Relaxed structures from a DFT study of randomly placed V vacancies in VSi2 (P6222); 5.8 per 100 lattice sites, or 17% of the V sites

They can include metastable forms, forms that only their symmetry keeps from distorting, and reference structures, such as a clean host or a free molecule. Many lattices were held, and may come from another functional. Learned potentials proposed many of the starting structures, and made any amorphous part.

A periodic cell (126 Si and 52 V atoms), relaxed in PBEsol with the lattice free:
178
Lattice="-11.242 3.9006 -0.0163 2.23 3.899 -12.6339 -6.7588 -11.7154 -6.3352" pbc="T T T"
Si -14.653 -3.255 -17.954
V -10.148 -5.865 -17.926
V -5.677 -5.848 -17.901
Si -12.379 -4.546 -17.938
Si -7.953 -4.55 -17.86
Si -2.226 -2.596 -15.862
Si -13.619 -1.242 -15.884
V -6.763 -7.82 -15.808
Si -8.985 -6.46 -15.809
Si -4.523 -6.536 -15.803
Si -11.26 -5.16 -15.841
Si -6.701 -5.079 -15.756
V -13.507 -3.939 -15.819
Si -11.399 -2.465 -15.771
Si -6.673 -2.504 -15.766
Si -9.015 -1.757 -15.793
Si -4.415 -1.632 -15.825
Si -10.067 -4.548 -13.765
Si -7.947 -3.27 -13.767
Si -7.783 -0.758 -13.786
Si -12.349 -0.626 -13.802
Si -10.173 0.611 -13.842
Si -5.75 0.621 -13.775
Si -7.905 -8.446 -13.695
Si -10.113 -7.173 -13.714
Si -5.629 -7.157 -13.684
V -12.356 -5.892 -13.717
V -7.846 -5.845 -13.704
Si -14.652 -4.556 -13.718
Si -12.345 -3.284 -13.706
Si -3.492 -3.276 -13.748
V -14.605 -1.964 -13.713
V -10.139 -1.949 -13.679
V -1.159 -1.937 -13.697
Si -3.519 -0.648 -13.694
Si -1.136 0.624 -13.692
V -3.393 1.952 -13.678
Si -10.145 3.243 -13.742
Si -5.674 3.224 -13.67
Si -7.885 4.543 -13.731
Si -5.586 -4.799 -13.362
Si -5.595 -3.122 -11.67
Si -7.878 0.676 -11.678
Si -7.894 3.161 -11.673
Si -10.117 -8.454 -11.607
Si -5.608 -8.469 -11.557
Si -12.39 -7.174 -11.587
Si -7.903 -7.174 -11.591
V -14.632 -5.863 -11.608
V -10.142 -5.853 -11.603
Si -12.365 -4.563 -11.599
Si -7.845 -4.531 -11.631
Si -3.391 -4.538 -11.595
Si -14.638 -3.276 -11.611
Si -10.151 -3.281 -11.618
V -12.381 -1.956 -11.613
V -3.357 -1.953 -11.578
V -7.895 -1.949 -11.602
Si -5.643 -0.69 -11.648
Si -1.12 -0.654 -11.595
Si -10.09 -0.616 -11.626
Si -12.419 0.61 -11.635
Si -3.421 0.631 -11.59
V -10.144 1.942 -11.615
V -5.637 1.917 -11.596
V -1.145 1.947 -11.58
Si -3.371 3.268 -11.58
Si 1.113 3.257 -11.579
Si -10.152 4.516 -11.625
Si -5.659 4.523 -11.592
Si -1.172 4.555 -11.567
V -7.897 5.84 -11.622
Si -9.008 -9.069 -9.498
V -11.258 -7.798 -9.486
V -6.758 -7.796 -9.494
Si -13.519 -6.536 -9.491
Si -8.995 -6.523 -9.496
Si -4.58 -6.465 -9.531
Si -11.258 -5.19 -9.489
Si -6.709 -5.229 -9.546
V -13.544 -3.903 -9.491
V -8.99 -3.919 -9.523
V -4.516 -3.871 -9.458
Si -6.752 -2.651 -9.488
Si -11.254 -2.628 -9.509
Si -2.264 -2.63 -9.484
Si -13.533 -1.275 -9.513
Si -8.994 -1.275 -9.503
Si -4.537 -1.271 -9.488
V -11.244 -0.003 -9.498
V -6.76 -0.008 -9.481
V -2.264 0.003 -9.488
Si -8.979 1.256 -9.52
Si -4.528 1.261 -9.476
Si -0.004 1.279 -9.486
Si -11.238 2.619 -9.507
Si -6.756 2.629 -9.493
Si -2.261 2.659 -9.481
V -8.994 3.902 -9.502
V -4.515 3.906 -9.478
Si -6.748 5.169 -9.499
Si -8.997 6.543 -9.495
Si -6.707 -10.353 -9.429
Si -15.809 -5.25 -9.416
V -10.131 -9.758 -7.392
Si -12.428 -8.428 -7.385
Si -7.882 -8.442 -7.396
Si -14.628 -7.167 -7.41
Si -10.096 -7.188 -7.371
V -12.379 -5.861 -7.391
V -7.924 -5.825 -7.393
Si -10.153 -4.538 -7.382
Si -12.365 -3.284 -7.383
Si -3.373 -3.276 -7.357
V -14.609 -1.961 -7.409
V -10.149 -1.975 -7.404
V -5.631 -1.968 -7.356
V -1.129 -1.941 -7.387
Si -12.401 -0.652 -7.405
Si -3.411 -0.636 -7.384
Si -10.097 0.641 -7.405
Si -1.117 0.645 -7.378
V -7.88 1.926 -7.388
V -3.374 1.952 -7.397
V 1.112 1.969 -7.366
Si -10.145 3.274 -7.392
Si -7.841 4.524 -7.39
Si -5.657 -7.033 -7.301
Si -5.652 -4.601 -7.332
Si -14.667 -4.512 -7.343
Si -7.904 -3.229 -7.33
Si -7.877 -0.725 -7.345
Si -5.652 0.691 -7.323
Si -5.61 3.172 -7.327
Si -5.665 -8.679 -5.574
Si -7.837 -7.185 -5.274
V -14.641 -5.876 -5.299
V -10.17 -5.849 -5.287
Si -3.43 -4.553 -5.27
V -12.327 -1.922 -5.297
V -3.394 -1.92 -5.265
Si -10.081 -0.629 -5.317
Si -1.128 -0.622 -5.278
Si -12.423 0.635 -5.308
Si -3.439 0.641 -5.289
Si -7.839 0.662 -5.257
V -10.13 1.943 -5.295
V -1.133 1.944 -5.264
Si -7.865 3.242 -5.301
Si -10.154 4.544 -5.271
Si -12.354 -7.174 -5.223
Si -7.928 -4.617 -5.185
Si -12.406 -4.528 -5.235
Si -10.131 -3.293 -5.197
Si -5.726 -3.275 -5.234
Si -14.508 -3.236 -5.225
Si -5.671 -0.691 -5.233
Si -2.268 -2.645 -3.17
Si -13.496 -1.317 -3.203
Si -9.001 -1.308 -3.214
Si -4.515 -1.252 -3.152
V -11.252 0.04 -3.227
V -2.258 0.036 -3.168
Si -8.99 1.283 -3.182
Si -4.554 1.363 -3.216
Si -11.255 2.648 -3.197
Si -6.698 2.575 -3.205
V -8.972 3.886 -3.201
V -4.557 -3.892 -3.146
Si -6.806 -2.538 -3.145
Si -11.149 -2.449 -3.106
V -6.777 -0.004 -3.102
V -1.133 -1.925 -1.064
Si -5.59 0.649 -1.053
V -7.869 1.93 -1.059
Si -10.131 3.252 -1.107
Si -3.392 -0.622 -1.049
Si -1.11 0.646 -1.038

A periodic cell (126 Si and 52 V atoms), relaxed in PBEsol with the lattice free:
178
Lattice="-2.233 3.8858 12.6435 11.2762 -3.896 6.3449 6.7546 11.6669 0.007" pbc="T T T"
Si 1.138 0.716 1.02
Si 5.626 8.413 1.037
V 3.387 1.961 1.092
Si 3.356 4.534 1.076
V 5.635 5.839 1.063
V 7.928 9.738 1.088
Si 6.826 2.549 3.104
V 6.722 7.814 3.149
Si 4.451 9.136 3.103
Si 4.522 -1.319 3.181
V 2.254 0.01 3.172
Si 4.534 1.243 3.165
Si 0.002 1.276 3.188
Si 2.253 2.637 3.165
V 4.561 3.883 3.16
Si 2.28 5.224 3.206
Si 6.812 5.236 3.22
Si 4.465 6.446 3.229
Si 9.003 9.065 3.2
Si 6.746 10.422 3.18
Si 8.967 6.42 3.251
Si 7.96 0.608 5.233
Si 7.86 3.217 5.237
Si 10.218 7.137 5.194
Si 3.435 8.378 5.243
Si 12.276 8.408 5.182
Si 5.665 -0.682 5.268
Si 10.198 -0.658 5.35
Si 3.434 0.636 5.269
V 10.144 1.915 5.283
V 1.172 1.961 5.269
V 5.659 1.962 5.277
Si 3.364 3.271 5.26
Si 12.351 3.26 5.288
Si 1.092 4.541 5.321
Si 10.126 4.532 5.285
Si 5.598 4.551 5.309
V 12.407 5.823 5.279
Si 5.667 7.116 5.304
Si 7.879 8.412 5.267
V 5.599 9.738 5.299
V 10.101 9.731 5.294
Si 7.857 11.031 5.274
Si 5.61 12.411 5.344
Si 14.689 7.011 5.414
Si 7.895 -0.715 7.332
V 7.903 1.919 7.342
Si 3.396 4.585 7.346
Si 7.901 7.037 7.328
Si 3.391 7.063 7.336
Si 12.423 7.16 7.336
Si 14.692 8.519 7.297
V 10.17 -1.945 7.446
Si 12.392 -0.701 7.37
Si 5.636 0.613 7.361
Si 10.12 0.633 7.416
V 12.393 1.916 7.381
V 3.391 1.959 7.375
Si 14.69 3.242 7.434
Si 1.131 3.258 7.399
Si 5.674 3.268 7.379
Si 10.112 3.27 7.441
Si 12.405 4.53 7.384
Si 7.959 4.556 7.356
V 1.151 5.848 7.438
V 5.68 5.811 7.433
V 10.163 5.828 7.4
Si 16.915 7.143 7.419
Si 5.629 8.404 7.39
Si 10.122 8.374 7.366
V 3.379 9.696 7.376
V 7.887 9.718 7.379
V 12.388 9.712 7.411
Si 5.647 11.039 7.407
Si 10.167 11.027 7.381
Si 7.868 12.306 7.363
Si 6.775 2.587 9.448
Si 13.578 6.441 9.428
Si 6.716 13.01 9.432
Si 9.028 -1.201 9.521
V 6.766 0.005 9.486
V 11.295 0.032 9.51
Si 4.518 1.273 9.476
Si 2.252 2.619 9.491
Si 11.274 2.558 9.529
V 0.008 3.91 9.494
V 4.54 3.873 9.497
V 13.498 3.863 9.505
Si 6.776 5.138 9.536
Si 11.296 5.144 9.475
Si 2.267 5.156 9.509
Si 4.538 6.5 9.511
Si 9.016 6.483 9.488
V 2.256 7.76 9.501
V 6.772 7.765 9.499
V 11.294 7.765 9.481
V 15.789 7.805 9.536
Si 4.514 9.028 9.491
Si 9.029 9.014 9.489
Si 13.557 9.03 9.49
Si 6.773 10.386 9.502
Si 11.277 10.389 9.495
V 4.507 11.636 9.505
V 9.01 11.682 9.471
Si 9.046 1.349 9.561
Si 7.997 3.199 11.467
Si 7.803 0.718 11.605
V 5.63 1.967 11.574
Si 12.457 3.218 11.644
Si -1.16 3.261 11.583
Si 3.346 3.265 11.607
Si 1.115 4.536 11.609
Si 10.143 4.469 11.584
V 3.384 5.833 11.598
V 7.94 5.787 11.615
V 12.39 5.811 11.603
Si 1.128 7.138 11.625
Si 10.139 7.1 11.598
Si 14.623 7.131 11.614
Si 3.415 8.402 11.599
Si 7.928 8.389 11.607
Si 12.419 8.415 11.603
V 5.663 9.693 11.601
V 10.152 9.718 11.602
V 14.637 9.763 11.625
Si 3.371 11.031 11.597
Si 7.877 11.046 11.611
Si 12.371 11.039 11.619
Si 5.688 12.309 11.598
Si 10.162 12.287 11.612
V 7.887 13.598 11.61
Si 10.184 -0.698 11.683
Si 5.629 4.587 11.652
Si 5.667 7.048 11.662
Si 10.248 0.688 13.628
Si 7.914 -0.612 13.705
Si 5.596 0.636 13.733
V 3.415 1.942 13.699
Si 5.681 3.235 13.699
Si 10.194 3.176 13.698
Si 1.197 3.255 13.713
Si 3.436 4.533 13.701
Si 7.908 4.451 13.691
Si 12.382 4.494 13.725
V 10.159 5.798 13.721
Si 3.408 7.142 13.687
Si 7.878 7.086 13.71
Si 12.439 7.137 13.714
Si 5.627 8.421 13.734
Si 10.104 8.397 13.722
Si 14.661 8.437 13.724
V 7.897 9.704 13.68
V 12.361 9.713 13.736
Si 5.701 11.027 13.72
Si 10.102 11.036 13.787
Si 7.983 12.276 13.79
Si 9.017 1.306 15.71
V 4.541 3.864 15.798
V 8.993 3.892 15.82
Si 11.28 5.143 15.825
Si 6.751 5.223 15.765
Si 9.023 6.53 15.814
Si 13.534 6.496 15.828
V 6.789 7.773 15.812
V 11.299 7.756 15.821
Si 13.546 9.036 15.838
Si 9.024 9.097 15.825
Si 15.845 10.32 15.799
V 13.58 11.641 15.818
Si 6.781 2.514 15.903
Si 11.212 2.534 15.906
Si 11.322 10.392 15.875
Si 11.364 13.025 15.936
Si 10.162 4.524 17.915
V 12.39 5.836 17.939
V 14.711 9.715 17.935
Si 7.795 0.646 17.977
Si 12.405 8.472 17.994

A periodic cell (126 Si and 52 V atoms), relaxed in PBEsol with the lattice free:
178
Lattice="-4.5049 -0.0103 12.6476 11.223 -3.887 6.3129 6.7559 11.7081 -0.0102" pbc="T T T"
Si 3.362 4.549 1.049
Si 5.657 8.47 1.048
Si 1.124 0.635 1.069
V 5.61 5.842 1.073
Si 4.454 -1.277 3.123
Si 0.017 1.281 3.138
Si 6.744 2.612 3.127
Si 8.935 6.59 3.145
V 6.745 7.778 3.144
Si 4.523 9.13 3.143
Si 8.943 9.146 3.089
Si 6.81 10.337 3.064
V 2.268 0.025 3.163
Si 4.495 1.292 3.187
Si 2.273 2.625 3.176
V 4.514 3.932 3.162
Si 2.249 5.175 3.157
Si 6.788 5.228 3.216
Si 4.513 6.552 3.168
Si 5.666 -0.623 5.218
Si -1.193 0.616 5.194
Si 7.803 0.66 5.236
V 1.09 1.919 5.241
V 12.356 5.864 5.22
Si 10.162 7.117 5.223
Si 3.424 8.437 5.249
Si 12.396 8.468 5.249
V 10.172 9.751 5.236
V 7.861 -1.945 5.276
Si 1.094 -0.714 5.285
Si 10.076 -0.624 5.269
Si 3.368 0.679 5.337
V 5.646 1.986 5.262
V 10.079 1.973 5.282
Si 3.388 3.198 5.346
Si 7.916 3.295 5.252
Si 12.315 3.278 5.25
Si 1.162 4.524 5.264
Si 5.637 4.536 5.268
Si 10.056 4.629 5.315
V 3.361 5.832 5.254
Si 5.645 7.16 5.268
Si 14.594 7.194 5.257
Si 7.864 8.511 5.307
V 5.624 9.745 5.262
Si 5.532 0.652 7.348
Si 7.831 4.621 7.339
Si 12.316 4.562 7.341
V 14.582 5.853 7.349
Si 7.805 7.119 7.293
Si 12.384 7.184 7.347
Si 10.09 8.398 7.346
Si 5.725 11.086 7.33
V 5.608 -1.925 7.395
V 10.115 -1.929 7.358
Si 3.086 -0.857 7.448
Si 7.874 -0.624 7.372
Si 12.382 -0.631 7.382
Si 1.241 0.679 7.396
Si 10.073 0.662 7.379
V -1.1 1.925 7.389
V 7.843 1.975 7.389
V 12.341 1.979 7.368
Si 1.206 3.233 7.37
Si 5.578 3.289 7.402
Si 10.094 3.287 7.403
Si 14.636 3.294 7.368
Si 3.428 4.558 7.408
V 1.145 5.825 7.378
V 5.604 5.857 7.369
Si 3.427 7.165 7.359
Si 14.662 8.445 7.41
Si 5.633 8.459 7.37
V 3.373 9.758 7.366
Si 16.768 7.18 7.456
Si 4.475 1.474 9.406
Si 2.27 2.432 9.424
Si 11.158 5.265 9.405
Si 8.998 6.497 9.415
Si 13.451 6.526 9.44
Si 8.957 9.169 9.416
Si 6.767 10.321 9.419
Si 6.712 -2.589 9.502
Si 8.968 -1.304 9.475
Si 4.434 -1.221 9.479
V -2.219 -0.023 9.478
V 6.697 0.026 9.464
V 11.23 0.015 9.486
Si 0.043 1.234 9.492
Si 8.967 1.267 9.484
Si 6.709 2.609 9.487
Si 11.214 2.639 9.487
V 0.043 3.901 9.484
V 8.934 3.901 9.511
V 13.443 3.928 9.46
Si 2.308 5.189 9.534
Si 6.699 5.204 9.493
Si 4.453 6.488 9.513
V 2.256 7.782 9.462
V 6.738 7.781 9.502
V 11.24 7.84 9.472
Si 4.493 9.037 9.478
Si 1.169 -0.631 11.502
Si 3.318 0.63 11.537
Si 3.39 3.244 11.521
Si 14.673 7.178 11.515
V 3.367 -1.956 11.596
V 7.838 -1.929 11.599
Si 5.564 -0.627 11.588
Si 10.069 -0.648 11.58
Si -1.081 0.607 11.592
Si 7.862 0.642 11.588
V 5.584 1.949 11.598
V 1.133 1.973 11.595
V 10.091 1.962 11.589
Si -1.118 3.255 11.593
Si 7.798 3.275 11.605
Si 12.331 3.271 11.579
Si 1.183 4.531 11.613
Si 5.564 4.53 11.552
Si 10.133 4.551 11.576
V 7.869 5.849 11.586
V 12.371 5.86 11.562
Si 5.619 7.134 11.581
Si 1.142 7.15 11.608
Si 10.08 7.169 11.568
Si 7.91 8.451 11.569
Si 12.383 8.454 11.585
V 5.657 9.738 11.553
Si 3.397 10.968 11.649
Si 3.343 8.531 11.68
Si 3.338 7.031 13.566
Si 7.836 -3.283 13.683
V 5.583 -1.942 13.709
Si -1.114 -0.656 13.68
Si 3.288 -0.612 13.741
Si 7.876 -0.644 13.702
Si 1.15 0.625 13.726
Si 10.096 0.634 13.69
Si 5.554 0.652 13.695
V -1.103 1.938 13.694
V 3.363 1.971 13.664
V 7.838 1.955 13.706
Si 1.159 3.255 13.707
Si 5.538 3.294 13.744
Si 10.129 3.269 13.696
Si 7.817 4.549 13.695
Si 12.34 4.544 13.685
Si 3.39 4.568 13.694
V 5.62 5.866 13.682
V 10.106 5.856 13.692
Si 7.872 7.181 13.674
Si 12.388 7.161 13.686
Si 5.594 8.451 13.659
Si 10.079 8.462 13.688
V 7.867 9.76 13.676
Si 6.731 -2.628 15.81
Si 8.992 -1.288 15.805
Si 4.472 -1.25 15.823
V 6.722 -0.006 15.8
Si 4.48 1.34 15.775
Si 8.973 1.281 15.796
Si 6.706 2.612 15.81
Si 11.252 2.628 15.818
V 8.956 3.911 15.793
Si 6.701 5.211 15.787
Si 11.236 5.185 15.791
Si 13.495 6.537 15.8
Si 8.979 6.561 15.784
V 6.718 7.829 15.773
V 11.234 7.814 15.785
Si 8.991 9.14 15.79
Si 5.64 -3.292 17.928
V 7.871 -1.963 17.926
Si 7.882 0.634 17.909
V 10.094 1.946 17.899
Si 10.144 4.532 17.896
V 12.332 5.867 17.882
